BaCaAuO2Cl (P2/m)

BaCaAuO2Cl was modelled from Ba2AuO2Cl (R-3m; itself a constructed crystal) by replacing 50% of the Ba by Ca in an ordered pattern.

How was it computed?
Our DFT code relaxed the cell in HSE06, with our DFT code's soft PAW datasets, plane waves to 420 eV, Gaussian smearing of 0.02 eV, and energies, forces and stresses corrected to twice the k-points along each axis by r2SCAN's change. A copy was also relaxed with r2SCAN (our DFT code) and the machine-learned potential SevenNet-0.

Computing times, on virtual CPUs of a shared AMD EPYC server
Method | k-points | One run
HSE06 (our DFT code) | 5×3×3 | 61 s on 2 CPUs
r2SCAN (our DFT code) | 6×3×3 | 67 s on 1 CPU
r2SCAN+D3(BJ) (our DFT code) | 6×3×3 | 42 s on 1 CPU
TM (VASP) | 6×3×3 | not given
HISS (our DFT code) | 5×3×3 | 64 s on 2 CPUs
SevenNet-0 | n/a | under 1 s on 1 CPU
One run is the wall time to compute the 12-atom cell from scratch, at fixed geometry with those k-points, plus any analysis of its bands, orbitals and charges, which differs between methods. Semilocal runs correct the energies, forces and stresses of HSE06 (our DFT code) and HISS (our DFT code) for a coarse k-mesh, and a single run's time leaves them out.

The HSE06 k-mesh is coarse, which can put its gap about 0.05 eV off.

Where are the atoms?
data_BaCaAuO2Cl
_symmetry_space_group_name_H-M 'P2/m'
_symmetry_Int_Tables_number 10
_cell_length_a 7.061
_cell_length_b 4.005
_cell_length_c 9.856
_cell_angle_alpha 90
_cell_angle_beta 103.59
_cell_angle_gamma 90
loop_
_atom_site_label
_atom_site_fract_x
_atom_site_fract_y
_atom_site_fract_z
O1 0.0347 0 0.2068
O2 0.5973 0.5 0.2091
Cl1 0 0.5 0.5
Cl2 0.5 0 0.5
Ca1 0.245 0 0.7293
Ba1 0.2544 0.5 0.2704
Au1 0 0 0
Au2 0.5 0.5 0

What does the calculation predict?
Property | Method and value
Band gap (eV) | HSE06 gives 3.57, r2SCAN gives 2.61
Formation energy (eV/atom) | HSE06 gives −2.146, r2SCAN gives −2.297, SevenNet-0 gives −2.118
Volume per atom (Å³) | HSE06 gives 22.58, r2SCAN gives 22.39, SevenNet-0 gives 23.43
Bulk modulus (GPa) | HSE06 gives 47, r2SCAN gives 50, SevenNet-0 gives 51

In HSE06 the gap is direct in this ordered cell.

What is known of its stability?
At 0 K, PBEsol in our DFT code finds no imaginary vibration at the zone centre. Its HSE06 energy of mixing from Ba2AuO2Cl and Ca2AuO2Cl in the R-3m structure is +34 meV/atom.